Relaxed structures from a DFT study of these cases:
- an O vacancy with added 2 H near the interface of amorphous HfO2 on amorphous In2O3
- an O vacancy near the interface of amorphous HfO2 on amorphous In2O3

They can include metastable forms and reference structures, such as a clean host or a free molecule. Learned potentials proposed many of the starting structures, and made any amorphous part.

A periodic cell (H2Hf40In52O157, charge +4), relaxed in HSE06:
251
Lattice="11 0 0 0 11 0 0 0 26.2338" pbc="T T T"
O 10.91 9.523 0.04
Hf 5.38 5.556 0.181
O 5.835 9.553 0.247
O 9.521 7.243 0.328
Hf 7.742 8.24 0.261
O 10.969 4.566 0.374
In 9.826 0.259 0.607
O 1.096 0.865 0.566
O 3.772 6.588 0.602
O 7.731 0.919 0.719
In 1.696 5.744 0.76
O 2.712 3.732 0.984
O 2.807 9.71 1.163
In 5.741 0.43 1.367
In 0.763 2.916 1.375
In 4.382 8.395 1.462
O 3.795 1.34 1.581
O 8.708 9.474 1.692
O 6.552 7.535 1.841
O 9.932 1.99 1.868
In 7.975 2.886 1.956
O 5.54 4.799 2.012
In 10.682 8.434 1.967
O 1.395 7.285 2.23
In 2.16 0.203 2.467
O 6.118 2.155 2.579
In 4.215 3.184 2.614
O 0.941 4.758 2.851
O 8.208 4.717 3.14
O 0.283 10.2 3.142
O 5.68 10.272 3.214
O 1.353 1.983 3.292
In 7.481 9.161 3.327
In 6.45 6.08 3.398
O 4.259 7.606 3.454
In 10.156 5.438 3.614
O 9.823 7.498 3.718
In 2.409 6.533 3.84
In 10.316 1.47 3.906
O 8.291 1.97 3.997
O 3.442 4.612 4.105
In 6.392 1.008 4.464
O 2.773 10.577 4.505
O 4.336 2.124 4.553
In 1.562 3.645 4.608
O 7.048 7.656 4.652
O 10.4 3.496 4.809
In 4.32 9.135 4.893
O 7.956 10.404 4.934
In 0.906 9.632 5.085
In 8.172 3.748 5.178
O 6.3 5.156 5.342
O 2.309 8.061 5.407
O 1.189 5.616 5.538
O 10.826 0.488 5.668
In 4.739 3.829 5.709
O 9.159 5.545 5.717
In 8.888 7.577 5.682
In 3.303 0.974 6.044
O 6.708 2.554 6.036
O 5.258 10.906 6.08
O 1.905 2.612 6.411
O 10.396 8.863 6.464
In 9.133 10.635 6.567
O 4.756 8.225 6.779
In 10.695 4.791 6.92
In 5.904 6.495 6.96
In 2.43 6.651 7.014
O 4.091 5.335 7.12
O 4.317 2.509 7.385
O 7.548 7.881 7.394
In 0.488 1.475 7.521
O 9.922 2.89 7.518
O 2.029 10.935 7.478
In 6.088 1.49 7.656
In 6.011 9.538 7.777
O 7.597 10.991 7.948
O 1.476 4.906 8.143
O 10.156 6.399 8.285
In 2.934 3.558 8.449
O 7.644 4.75 8.449
O 10.273 10.907 8.418
In 0.253 8.996 8.569
O 1.714 7.567 8.716
O 4.724 0.057 8.76
In 8.292 6.772 9.062
In 8.792 3.179 9.225
O 5.958 6.597 9.202
O 1.63 2.074 9.423
In 2.704 0.188 9.472
O 6.658 2.246 9.532
In 0.63 5.901 9.746
In 6.081 4.435 9.758
O 9.509 8.653 9.8
In 8.723 10.639 9.905
O 6.617 9.679 10.016
O 4.127 4.104 10.101
O 10.29 4.275 10.148
O 1.368 9.854 10.323
In 5.693 0.576 10.552
O 9.262 1.62 10.663
In 5.854 7.881 10.832
In 0.409 2.833 11.085
O 3.768 0.548 11.317
O 7.75 7.028 11.254
O 7.376 4.172 11.414
O 1.618 4.687 11.458
O 0.411 7.057 11.492
In 3.604 4.953 11.932
O 4.389 6.917 11.943
In 9.501 8.124 11.855
In 1.661 8.666 11.915
O 8.638 10.092 12.152
O 6.605 1.062 12.422
In 8.295 2.542 12.353
H 4.65 9.795 12.469
O 5.438 9.234 12.56
O 1.091 1.7 12.711
H 5.962 1.629 12.878
In 3.151 1.77 12.867
O 10.121 3.656 12.856
In 7.779 5.54 12.892
O 4.51 3.295 12.997
In 0.208 5.442 13.004
O 0.019 8.972 13.278
O 9.423 6.681 13.416
O 2.995 8.895 13.425
In 7.045 10.017 13.638
In 10.095 10.752 13.666
O 9.212 1.558 13.986
O 3.748 5.595 14.006
Hf 4.477 7.543 14.043
O 7.22 3.473 14.152
O 6.245 5.987 14.188
O 1.395 4.059 14.252
O 3.82 0.745 14.512
Hf 0.122 2.596 14.57
Hf 5.245 4.121 14.788
O 0.674 6.431 14.831
O 8.797 9.367 14.792
O 6.124 8.366 14.907
In 2.302 10.308 14.86
O 0.558 0.493 15.023
O 6.936 0.351 15.219
Hf 10.404 7.947 15.255
Hf 2.33 5.441 15.537
Hf 7.958 2.238 15.659
O 9.658 3.599 15.682
O 1.131 8.861 15.77
O 3.512 3.74 15.884
O 3.38 7.237 15.891
O 8.954 6.483 16.092
O 5.887 2.602 16.213
Hf 6.968 6.923 16.205
Hf 4.907 0.597 16.33
O 3.736 9.885 16.4
O 0.953 2.429 16.533
O 5.706 5.333 16.517
O 9.268 0.84 16.576
Hf 8.165 10.137 16.694
O 9.86 8.962 17.031
Hf 9.294 4.782 17.289
Hf 2.428 8.533 17.327
O 1.849 5.076 17.421
O 7.103 8.479 17.378
Hf 0.173 0.84 17.477
O 7.995 3.247 17.502
O 6.346 10.946 17.582
O 3.629 1.226 17.687
Hf 2.575 3.099 17.69
Hf 6.224 4.077 17.991
O 1.376 10.296 18.014
O 0.815 7.433 18.115
O 7.556 5.699 18.18
O 4.393 3.544 18.519
O 10.602 4.495 18.71
O 8.519 10.181 18.819
O 1.475 1.671 18.947
O 10.062 1.552 19.03
Hf 10.263 8.601 19.034
O 3.212 8.986 19.195
Hf 6.503 9.676 19.151
Hf 2.908 0.105 19.427
Hf 1.266 5.818 19.37
O 5.824 7.862 19.521
O 2.119 3.87 19.64
O 3.199 6.242 19.636
O 9.008 7.305 19.805
O 4.94 10.715 19.926
Hf 0.204 2.963 20.136
O 6.146 4.496 20.061
Hf 7.14 6.427 20.254
Hf 8.932 0.565 20.436
O 10.548 10.008 20.407
Hf 4.101 3.675 20.513
O 7.21 1.792 20.593
O 0.456 7.533 20.611
Hf 4.031 7.644 20.622
O 3.669 1.704 20.765
O 7.193 10.239 21.033
O 0.294 4.958 21.137
O 1.998 10.706 21.228
O 9.579 2.473 21.318
O 8.458 5.154 21.266
Hf 5.635 0.787 21.548
O 5.489 6.631 21.624
Hf 7.469 3.494 21.815
Hf 9.884 6.57 21.881
Hf 0.883 9.129 21.877
O 1.091 2.486 21.957
O 3.214 4.716 21.951
O 7.834 7.579 22.002
O 5.385 2.873 22.114
O 2.754 8.012 22.136
O 9.26 0.15 22.383
O 10.017 8.544 22.698
O 4.263 10.938 22.728
Hf 2.497 1.09 22.81
Hf 8.034 9.566 22.904
Hf 1.322 4.466 22.99
O 6.506 4.767 23.221
O 0.569 6.448 23.218
Hf 10.24 1.771 23.262
O 6.771 0.309 23.488
O 8.225 2.759 23.48
Hf 6.597 6.771 23.475
Hf 4.452 4.4 23.578
O 6.18 8.809 23.65
O 0.814 0.534 23.707
O 3.002 2.831 23.799
O 9.109 6.298 23.928
O 1.172 8.988 23.93
O 10.763 3.649 23.957
Hf 2.645 7.299 24.134
O 4.675 6.378 24.193
O 2.54 5.236 24.412
Hf 5.041 10.309 24.536
Hf 10.463 7.883 24.757
O 8.588 9.054 24.822
O 3.134 0.451 24.852
O 9.383 1.122 25.001
O 3.542 8.93 24.965
Hf 7.447 1.771 25.076
In 9.421 4.697 25.264
O 5.491 1.151 25.546
O 4.954 3.868 25.483
O 6.882 6.615 25.571
Hf 1.818 10.122 25.618
O 1.247 7.28 25.654
In 3.534 2.257 25.861
O 7.897 3.568 26.141

A periodic cell (H2Hf40In52O157, charge +2), relaxed in HSE06:
251
Lattice="11 0 0 0 11 0 0 0 26.2338" pbc="T T T"
O 10.866 9.513 0.025
Hf 7.71 8.137 0.238
Hf 5.583 5.504 0.338
O 9.514 7.186 0.303
O 5.779 9.469 0.306
O 10.972 4.562 0.429
In 1.793 5.676 0.535
O 3.879 6.451 0.509
In 9.813 0.246 0.64
O 1.032 0.86 0.586
O 7.714 0.882 0.749
O 2.691 3.681 1.004
O 2.729 9.708 1.115
In 5.704 0.356 1.404
In 0.743 2.907 1.428
In 4.211 8.303 1.351
O 3.76 1.293 1.613
O 6.527 7.122 1.615
O 8.644 9.363 1.685
O 9.892 1.978 1.925
In 10.735 8.321 1.887
In 7.917 2.841 2.023
O 5.543 4.628 2.123
O 1.511 7.21 2.054
In 2.093 0.169 2.457
O 6.085 2.036 2.637
In 4.179 3.087 2.701
O 0.969 4.748 2.94
O 0.225 10.136 3.078
O 8.194 4.663 3.169
O 1.331 1.955 3.317
O 4.255 7.533 3.349
O 5.638 10.222 3.276
In 6.413 6.002 3.441
In 7.496 9.249 3.353
In 10.125 5.349 3.611
O 10.036 7.44 3.736
In 2.357 6.431 3.759
In 10.271 1.466 3.96
O 8.23 1.962 4.073
O 3.459 4.527 4.178
O 7.169 7.61 4.465
O 2.685 10.551 4.516
In 6.327 0.973 4.564
O 4.34 2.039 4.658
In 1.543 3.612 4.673
O 10.383 3.449 4.821
In 4.239 9.059 4.818
In 0.795 9.564 5.024
O 7.884 10.435 4.992
In 8.171 3.69 5.288
O 2.249 8.02 5.252
O 6.319 5.078 5.402
O 1.267 5.578 5.615
In 8.934 7.536 5.619
O 10.72 0.453 5.7
O 9.179 5.509 5.705
In 4.745 3.746 5.822
In 3.198 0.887 6.108
O 6.688 2.468 6.199
O 5.119 10.759 6.178
O 1.831 2.542 6.429
O 10.368 8.87 6.467
O 4.648 7.961 6.615
In 9.021 10.547 6.67
In 10.721 4.914 6.98
In 2.59 6.721 6.952
In 5.99 6.351 7.142
O 7.588 7.844 7.202
O 4.127 5.232 7.251
In 0.356 1.552 7.54
O 4.202 2.366 7.48
O 9.773 3.06 7.538
O 1.904 10.911 7.608
In 5.981 1.335 7.777
In 5.773 9.327 7.845
O 7.433 10.782 8.078
O 1.455 4.918 8.219
O 10.153 0.043 8.423
O 10.065 6.363 8.383
O 1.674 7.656 8.536
In 2.944 3.604 8.552
O 7.263 5.107 8.623
In 0.38 9.251 8.585
O 4.735 10.924 8.962
In 8.261 7.119 9.096
O 5.952 7.629 9.111
In 8.584 3.318 9.2
O 1.483 2.15 9.407
O 6.607 2.392 9.531
In 2.688 0.315 9.564
In 0.711 6.097 9.715
O 9.562 8.789 9.739
In 8.662 10.751 10.011
O 4.033 4.217 10.185
O 10.189 4.398 10.186
In 6.017 4.467 10.174
O 1.437 9.904 10.388
O 9.291 1.807 10.607
In 5.635 0.776 10.762
O 6.703 9.979 10.789
H 9.632 4.609 10.951
In 0.382 2.822 11.125
In 5.709 8.043 11.13
O 3.678 1.085 11.248
O 7.84 7.209 11.243
O 3.641 7.371 11.309
O 7.737 4.283 11.389
O 1.596 4.743 11.451
O 0.472 7.146 11.466
H 5.655 5.832 11.559
In 9.673 8.247 11.843
In 2.011 8.581 11.864
In 3.575 5.375 11.952
O 8.992 10.258 12.094
O 6.696 1.189 12.449
In 8.262 2.552 12.425
O 1.125 1.738 12.783
O 10.206 3.71 12.813
In 3.188 2.14 12.949
In 7.77 5.804 12.858
In 0.288 5.513 13.017
O 4.456 3.734 13.055
O 5.809 8.676 13.122
In 7.116 10.273 13.209
O 0.18 9.005 13.313
O 9.537 6.757 13.406
O 3.117 9.107 13.517
In 10.201 10.78 13.707
O 9.288 1.606 14.003
O 3.934 6.099 14.098
O 7.218 3.49 14.175
O 1.511 4.105 14.248
O 6.609 6.029 14.499
O 3.717 1.001 14.57
Hf 0.171 2.665 14.56
Hf 4.506 8.101 14.687
O 8.796 9.364 14.666
Hf 5.389 4.293 14.813
O 0.796 6.503 14.803
In 2.259 10.471 14.784
O 6.921 0.35 15.13
O 0.526 0.572 15.126
Hf 10.479 8.009 15.197
Hf 2.445 5.535 15.541
Hf 7.962 2.214 15.627
O 9.692 3.617 15.649
O 6.198 8.437 15.732
O 1.203 8.921 15.728
O 3.594 3.865 15.891
O 3.861 9.775 16.056
Hf 4.938 0.626 16.21
O 5.912 2.606 16.244
O 9.161 6.505 16.217
O 3.366 7.229 16.299
Hf 7.127 6.855 16.453
Hf 8.077 10.062 16.523
O 9.176 0.804 16.567
O 0.942 2.477 16.555
O 5.719 5.341 16.672
O 9.992 9.238 16.917
Hf 9.381 4.736 17.276
Hf 0.124 0.841 17.421
O 1.79 5.078 17.384
Hf 2.3 8.58 17.37
O 8.04 3.227 17.477
O 6.271 10.743 17.482
O 3.653 1.173 17.614
Hf 2.587 3.146 17.655
O 7.719 8.37 17.738
O 1.47 10.431 17.927
Hf 6.252 3.996 18.012
O 0.704 7.495 18.088
O 7.637 5.622 18.241
O 4.411 3.453 18.551
O 10.624 4.477 18.752
O 8.509 10.349 18.817
O 1.502 1.72 18.93
Hf 10.004 8.622 18.89
O 10.085 1.585 19.037
Hf 6.578 9.681 19.138
O 3.192 9.083 19.177
Hf 1.222 5.849 19.349
Hf 2.927 0.178 19.395
O 5.822 7.864 19.403
O 2.141 3.918 19.636
O 3.142 6.316 19.576
O 9.012 7.245 19.905
O 4.974 10.739 19.919
Hf 0.237 2.962 20.137
O 6.132 4.478 20.08
Hf 7.128 6.415 20.233
O 10.513 9.954 20.29
Hf 8.953 0.6 20.436
Hf 4.098 3.68 20.529
Hf 4.016 7.709 20.519
O 7.216 1.809 20.615
O 0.44 7.487 20.577
O 3.671 1.715 20.784
O 7.202 10.251 21.059
O 0.283 4.936 21.156
O 1.937 10.763 21.218
O 9.602 2.477 21.348
O 8.429 5.145 21.285
Hf 5.637 0.786 21.545
O 5.459 6.668 21.505
Hf 7.441 3.506 21.848
Hf 9.891 6.549 21.843
Hf 0.846 9.116 21.756
O 1.103 2.49 21.985
O 3.2 4.721 21.981
O 7.792 7.579 22.028
O 2.756 8.098 22.039
O 5.374 2.863 22.146
O 9.314 0.129 22.389
O 10.001 8.527 22.648
O 4.26 10.956 22.744
Hf 2.484 1.092 22.82
Hf 8.04 9.564 22.9
Hf 1.321 4.463 22.997
O 0.692 6.491 23.132
O 6.443 4.808 23.191
Hf 10.233 1.786 23.291
Hf 6.428 6.833 23.383
O 6.781 0.334 23.529
O 8.214 2.792 23.527
Hf 4.428 4.409 23.626
O 6.139 8.863 23.632
O 0.825 0.605 23.818
O 3.005 2.834 23.823
O 1.131 9.046 23.843
O 9.29 6.261 23.925
O 10.773 3.653 23.995
O 4.52 6.453 23.956
Hf 2.589 7.323 24.008
O 2.48 5.232 24.5
Hf 5.008 10.319 24.549
Hf 10.453 7.882 24.701
O 8.563 9.003 24.808
O 3.139 0.464 24.879
O 3.488 8.939 24.929
O 9.361 1.127 25.031
Hf 7.434 1.764 25.103
In 9.422 4.703 25.31
O 6.874 6.58 25.398
O 4.982 3.897 25.517
Hf 1.753 10.147 25.546
O 5.485 1.129 25.603
O 1.238 7.33 25.594
In 3.555 2.265 25.888
O 7.856 3.599 26.204

A periodic cell (H2Hf40In52O157, charge +2), relaxed in HSE06:
251
Lattice="11 0 0 0 11 0 0 0 26.2338" pbc="T T T"
O 10.87 9.496 0.02
Hf 7.718 8.138 0.212
Hf 5.595 5.492 0.331
O 9.518 7.159 0.271
O 5.802 9.461 0.274
O 10.998 4.556 0.422
In 1.815 5.676 0.503
O 3.899 6.447 0.52
In 9.823 0.238 0.615
O 1.037 0.827 0.591
O 7.724 0.878 0.735
O 2.702 3.669 0.999
O 2.755 9.658 1.115
In 5.715 0.343 1.385
In 0.756 2.892 1.428
In 4.279 8.29 1.38
O 3.761 1.267 1.599
O 6.527 7.136 1.624
O 8.656 9.338 1.668
O 9.898 1.969 1.913
In 10.729 8.291 1.889
In 7.92 2.822 2.023
O 5.562 4.602 2.109
O 1.48 7.143 2.072
In 2.099 0.118 2.455
O 6.093 2.011 2.635
In 4.193 3.052 2.685
O 0.957 4.674 2.96
O 0.233 10.077 3.094
O 8.198 4.627 3.197
O 5.642 10.175 3.211
O 1.322 1.899 3.314
In 7.476 9.18 3.311
In 6.402 5.959 3.446
O 4.256 7.475 3.367
In 10.132 5.297 3.634
O 9.974 7.379 3.706
In 2.36 6.378 3.766
In 10.263 1.418 3.939
O 8.232 1.924 4.072
O 3.473 4.467 4.167
O 7.106 7.579 4.474
O 2.691 10.482 4.482
In 6.334 0.899 4.555
O 4.351 1.967 4.638
In 1.564 3.542 4.666
O 10.389 3.383 4.885
In 4.233 8.975 4.853
O 7.891 10.368 4.95
In 0.816 9.525 5.059
In 8.168 3.639 5.313
O 2.246 7.957 5.277
O 6.333 5.005 5.405
O 1.284 5.514 5.614
In 8.89 7.486 5.578
O 10.684 0.389 5.676
In 4.766 3.657 5.811
O 9.209 5.47 5.753
In 3.229 0.798 6.077
O 5.108 10.607 6.115
O 6.691 2.377 6.202
O 1.858 2.468 6.413
O 10.344 8.784 6.464
In 9.001 10.466 6.648
O 4.612 7.837 6.669
In 10.772 4.815 6.965
In 2.576 6.651 6.993
O 4.111 5.119 7.239
In 5.979 6.246 7.178
O 7.6 7.743 7.202
In 0.33 1.471 7.456
O 4.225 2.243 7.463
O 1.878 10.754 7.475
O 9.826 3.033 7.659
In 5.772 9.232 7.833
In 6.042 1.306 7.851
O 7.412 10.691 8.033
O 1.472 4.856 8.225
O 10.139 10.979 8.406
In 2.957 3.516 8.492
O 1.483 7.492 8.531
O 7.15 5.005 8.61
In 0.322 9.169 8.59
O 9.847 5.841 8.717
O 4.712 10.78 8.917
O 6.001 7.557 9.133
In 8.188 7.086 9.155
O 1.545 1.957 9.259
In 2.714 0.159 9.418
In 8.931 3.894 9.352
O 6.453 2.138 9.707
O 9.487 8.725 9.709
In 0.75 5.864 9.879
In 8.587 10.694 9.968
In 5.973 4.179 10.128
O 3.976 4.107 10.177
O 1.372 9.911 10.344
O 10.603 4.091 10.564
O 9.265 1.65 10.655
O 6.704 9.876 10.727
In 5.497 0.566 10.81
In 0.297 2.203 10.884
O 3.535 0.95 11.243
In 5.795 7.96 11.177
O 7.756 4.153 11.25
O 7.885 7.061 11.339
O 3.714 7.483 11.26
O 0.431 7.248 11.419
H 5.658 5.732 11.485
O 1.804 5.05 11.63
In 2.027 8.602 11.815
In 3.766 5.473 11.923
In 9.645 8.261 11.862
H 10.109 4.133 11.951
O 8.935 10.239 12.112
In 8.033 2.372 12.297
O 6.516 1.026 12.523
O 1.048 1.895 12.763
In 3.17 2.194 12.863
O 9.912 4.219 12.95
In 8.102 5.563 12.948
O 4.466 3.746 13.055
In 0.447 5.708 13.065
O 5.796 8.662 13.152
O 0.214 9.128 13.332
In 7.123 10.195 13.318
O 9.629 6.938 13.525
O 3.097 9.109 13.501
In 10.159 10.854 13.703
O 9.301 1.738 13.881
O 7.194 3.477 14.029
O 4.074 6.129 14.172
O 1.454 4.182 14.324
O 3.655 1.076 14.531
O 6.852 5.965 14.531
Hf 0.157 2.743 14.618
Hf 4.487 8.174 14.722
O 8.788 9.447 14.719
In 2.239 10.511 14.726
Hf 5.409 4.367 14.78
O 0.908 6.641 14.856
O 0.517 0.643 15.097
O 6.932 0.427 15.151
Hf 10.517 8.09 15.203
Hf 7.955 2.309 15.576
O 9.658 3.706 15.629
Hf 2.502 5.584 15.582
O 6.204 8.457 15.744
O 1.225 9.017 15.758
O 3.607 3.899 15.894
O 3.885 9.854 16
Hf 4.915 0.693 16.165
O 5.924 2.702 16.187
O 9.261 6.6 16.287
O 3.369 7.3 16.332
Hf 7.175 6.899 16.414
O 9.176 0.931 16.512
O 0.901 2.512 16.565
Hf 8.083 10.188 16.555
O 5.71 5.434 16.652
O 10.066 9.495 16.947
Hf 9.389 4.798 17.294
Hf 0.108 0.821 17.409
O 8.023 3.297 17.447
O 1.796 5.121 17.392
Hf 2.274 8.618 17.403
O 6.226 10.774 17.46
O 3.663 1.234 17.593
Hf 2.581 3.174 17.649
O 7.826 8.439 17.725
O 1.526 10.484 17.937
Hf 6.234 4.07 17.976
O 0.668 7.554 18.1
O 7.643 5.679 18.218
O 4.406 3.502 18.539
O 10.628 4.503 18.76
Hf 9.936 8.667 18.835
O 8.454 10.459 18.795
O 1.508 1.755 18.917
O 10.097 1.593 19.029
Hf 6.552 9.735 19.128
O 3.223 9.123 19.177
Hf 2.937 0.222 19.39
Hf 1.217 5.882 19.365
O 5.847 7.898 19.378
O 2.142 3.951 19.635
O 3.136 6.358 19.562
O 9.029 7.253 19.897
O 4.979 10.794 19.916
Hf 0.246 2.98 20.129
O 6.138 4.514 20.059
Hf 7.139 6.446 20.22
O 10.476 9.951 20.258
Hf 8.945 0.638 20.435
Hf 4.102 3.711 20.52
Hf 4.028 7.739 20.509
O 7.214 1.836 20.618
O 0.471 7.482 20.611
O 3.668 1.752 20.784
O 7.198 10.27 21.053
O 0.286 4.949 21.162
O 1.926 10.789 21.196
O 9.602 2.502 21.337
O 8.433 5.165 21.273
O 5.469 6.699 21.491
Hf 5.641 0.818 21.556
Hf 0.84 9.137 21.737
Hf 7.447 3.532 21.841
Hf 9.896 6.563 21.836
O 1.101 2.508 21.981
O 3.201 4.743 21.979
O 7.8 7.599 22.016
O 2.765 8.12 22.025
O 5.376 2.892 22.14
O 9.318 0.146 22.379
O 10.008 8.543 22.64
O 4.257 10.971 22.735
Hf 2.475 1.101 22.817
Hf 8.047 9.578 22.884
Hf 1.32 4.471 23
O 6.447 4.825 23.183
O 0.687 6.496 23.157
Hf 10.233 1.804 23.284
Hf 6.438 6.845 23.372
O 6.78 0.351 23.516
O 8.21 2.802 23.516
Hf 4.433 4.417 23.619
O 6.15 8.875 23.62
O 0.816 0.619 23.802
O 3.007 2.84 23.819
O 1.141 9.057 23.824
O 9.28 6.272 23.91
O 4.528 6.461 23.942
O 10.768 3.67 23.995
Hf 2.601 7.335 23.985
O 2.488 5.242 24.503
Hf 5.012 10.323 24.535
Hf 10.468 7.885 24.685
O 8.573 9.011 24.797
O 3.13 0.455 24.878
O 3.505 8.939 24.903
O 9.361 1.14 25.021
Hf 7.437 1.779 25.097
In 9.432 4.736 25.326
O 6.874 6.579 25.393
O 4.989 3.895 25.506
O 5.488 1.133 25.593
O 1.269 7.366 25.593
Hf 1.772 10.11 25.557
In 3.557 2.255 25.879
O 7.862 3.611 26.207

A periodic cell (H2Hf40In52O157, charge +3, net moment 1 μB), relaxed in HSE06:
251
Lattice="11 0 0 0 11 0 0 0 26.2338" pbc="T T T"
O 10.889 9.509 0.033
Hf 7.717 8.182 0.237
O 5.828 9.515 0.245
Hf 5.479 5.574 0.282
O 9.511 7.198 0.302
O 10.983 4.557 0.383
In 9.833 0.256 0.612
O 1.069 0.847 0.57
O 3.802 6.541 0.557
O 7.74 0.886 0.717
In 1.738 5.717 0.703
O 2.709 3.702 0.988
O 2.796 9.7 1.141
In 5.744 0.392 1.374
In 0.761 2.907 1.389
In 4.341 8.356 1.446
O 3.791 1.309 1.582
O 6.447 7.273 1.643
O 8.675 9.386 1.674
O 9.918 1.986 1.881
In 10.708 8.381 1.942
In 7.958 2.884 1.989
O 5.541 4.711 2.066
O 1.461 7.27 2.175
In 2.147 0.181 2.465
O 6.118 2.096 2.586
In 4.205 3.134 2.64
O 0.958 4.76 2.863
O 8.196 4.716 3.148
O 0.273 10.161 3.104
O 5.693 10.225 3.197
O 1.352 1.97 3.285
In 6.404 6.069 3.42
O 4.287 7.559 3.438
In 7.539 9.23 3.354
In 10.15 5.407 3.618
O 9.915 7.48 3.732
In 2.399 6.492 3.826
In 10.303 1.491 3.923
O 8.274 1.992 4.025
O 3.452 4.58 4.121
In 6.374 1.002 4.501
O 2.763 10.55 4.486
O 4.346 2.091 4.569
In 1.565 3.631 4.616
O 7.118 7.659 4.557
O 10.404 3.491 4.798
In 4.313 9.095 4.893
O 7.967 10.457 4.935
In 0.892 9.598 5.052
In 8.152 3.75 5.217
O 6.291 5.159 5.364
O 2.317 8.036 5.377
O 1.204 5.602 5.548
O 10.842 0.478 5.648
In 4.741 3.797 5.737
O 9.166 5.53 5.711
In 8.908 7.557 5.686
In 3.3 0.933 6.05
O 6.681 2.547 6.077
O 5.232 10.843 6.061
O 1.918 2.591 6.393
O 10.402 8.864 6.455
In 9.155 10.639 6.571
O 4.764 8.164 6.771
In 10.707 4.801 6.93
In 5.905 6.437 7.047
In 2.452 6.648 7.015
O 4.083 5.285 7.154
O 4.298 2.458 7.413
O 7.552 7.854 7.368
In 0.496 1.488 7.513
O 9.918 2.901 7.494
O 2.024 10.917 7.488
In 6.091 1.496 7.743
In 6.021 9.519 7.758
O 7.606 0.007 7.906
O 1.478 4.907 8.153
O 10.159 6.399 8.276
O 7.639 4.768 8.444
O 10.288 10.93 8.413
In 2.952 3.575 8.473
In 0.312 9.043 8.57
O 1.732 7.569 8.714
O 4.758 0.016 8.801
In 8.307 6.801 9.074
In 8.804 3.187 9.211
O 5.967 6.592 9.251
O 1.602 2.102 9.398
In 2.725 0.239 9.465
O 6.706 2.242 9.592
In 0.629 5.919 9.746
In 6.11 4.416 9.8
O 9.558 8.668 9.792
O 6.714 9.632 9.93
In 8.732 10.662 9.883
O 4.136 4.159 10.111
O 10.28 4.304 10.168
O 1.412 9.881 10.329
In 5.689 0.435 10.658
O 9.335 1.653 10.678
In 5.868 7.918 10.847
In 0.39 2.82 11.074
O 3.73 0.766 11.252
O 7.767 7.07 11.285
O 7.372 4.223 11.471
O 1.629 4.678 11.479
O 0.448 7.072 11.508
In 9.532 8.162 11.844
In 3.618 4.992 11.932
In 1.716 8.682 11.91
O 4.416 6.981 12.025
O 8.637 10.124 12.149
In 8.311 2.578 12.342
O 5.463 9.621 12.257
O 6.628 1.174 12.438
H 4.557 9.681 12.629
O 1.051 1.702 12.741
H 5.963 1.768 12.829
In 3.124 1.839 12.877
O 10.114 3.69 12.89
In 7.783 5.604 12.918
O 4.526 3.332 13.019
In 0.22 5.456 12.995
O 0.061 9.014 13.272
O 9.443 6.738 13.435
O 3.109 8.979 13.411
In 7.024 10.054 13.609
In 10.101 10.787 13.633
O 9.2 1.583 14.001
O 3.729 5.576 14.039
Hf 4.428 7.505 14.12
O 7.216 3.515 14.204
O 6.237 6.005 14.24
O 1.397 4.055 14.264
O 3.789 0.805 14.532
Hf 0.105 2.608 14.577
Hf 5.244 4.122 14.806
O 0.672 6.435 14.842
O 6.092 8.41 14.794
O 8.797 9.396 14.778
In 2.29 10.352 14.851
O 0.528 0.506 15.063
O 6.922 0.362 15.225
Hf 10.399 7.965 15.228
Hf 2.303 5.413 15.556
Hf 7.944 2.254 15.664
O 9.656 3.612 15.706
O 1.137 8.876 15.744
O 3.504 3.733 15.915
O 3.353 7.226 15.916
O 8.937 6.491 16.085
O 5.874 2.612 16.238
Hf 6.962 6.924 16.189
Hf 4.898 0.61 16.328
O 3.731 9.891 16.386
O 0.949 2.448 16.549
O 5.674 5.358 16.541
O 9.253 0.859 16.593
Hf 8.164 10.153 16.673
O 9.85 8.962 17.013
Hf 9.286 4.796 17.294
O 7.058 8.513 17.313
Hf 2.404 8.555 17.318
O 1.828 5.068 17.439
Hf 0.161 0.856 17.47
O 7.984 3.267 17.514
O 6.342 10.978 17.59
O 3.621 1.221 17.702
Hf 2.571 3.098 17.712
Hf 6.207 4.088 17.993
O 1.353 10.305 18.011
O 0.808 7.439 18.101
O 7.539 5.726 18.162
O 4.388 3.54 18.543
O 10.588 4.503 18.722
O 8.517 10.177 18.81
O 10.054 1.563 19.036
O 1.467 1.676 18.959
Hf 10.256 8.612 19.018
Hf 6.499 9.697 19.139
O 3.2 9.013 19.177
Hf 2.901 0.12 19.436
Hf 1.255 5.825 19.371
O 5.826 7.879 19.479
O 3.184 6.264 19.62
O 2.115 3.88 19.66
O 9 7.317 19.783
O 4.933 10.711 19.946
Hf 0.197 2.971 20.143
O 6.151 4.499 20.061
Hf 7.141 6.438 20.232
Hf 8.932 0.568 20.438
O 10.542 10.014 20.399
Hf 4.104 3.679 20.536
O 7.21 1.798 20.6
O 0.445 7.535 20.59
Hf 4.025 7.673 20.586
O 3.665 1.71 20.773
O 7.198 10.246 21.027
O 0.282 4.958 21.144
O 8.457 5.16 21.247
O 1.983 10.724 21.237
O 9.576 2.478 21.327
Hf 5.64 0.791 21.562
O 5.481 6.648 21.557
Hf 7.464 3.506 21.817
Hf 9.889 6.566 21.876
Hf 0.878 9.129 21.862
O 1.09 2.493 21.966
O 3.215 4.726 21.968
O 7.83 7.58 21.996
O 5.385 2.869 22.123
O 2.756 8.051 22.099
O 9.265 0.154 22.386
O 10.013 8.543 22.684
O 4.257 10.954 22.739
Hf 2.493 1.1 22.823
Hf 8.034 9.569 22.899
Hf 1.328 4.471 22.997
O 6.48 4.791 23.184
O 0.644 6.481 23.167
Hf 10.236 1.786 23.271
Hf 6.518 6.803 23.417
O 6.772 0.321 23.49
O 8.216 2.776 23.492
Hf 4.446 4.415 23.617
O 6.156 8.839 23.611
O 0.813 0.562 23.738
O 3.012 2.836 23.81
O 9.215 6.278 23.908
O 1.158 9.011 23.912
O 10.764 3.661 23.964
O 4.609 6.428 24.075
Hf 2.624 7.301 24.095
O 2.52 5.231 24.449
Hf 5.027 10.311 24.542
Hf 10.462 7.881 24.742
O 8.566 9.021 24.808
O 3.133 0.462 24.868
O 3.522 8.937 24.941
O 9.382 1.127 25.005
Hf 7.45 1.775 25.09
In 9.427 4.713 25.292
O 4.98 3.912 25.512
O 6.903 6.581 25.451
O 5.497 1.149 25.56
O 1.24 7.285 25.636
Hf 1.803 10.13 25.606
In 3.565 2.268 25.873
O 7.898 3.573 26.165
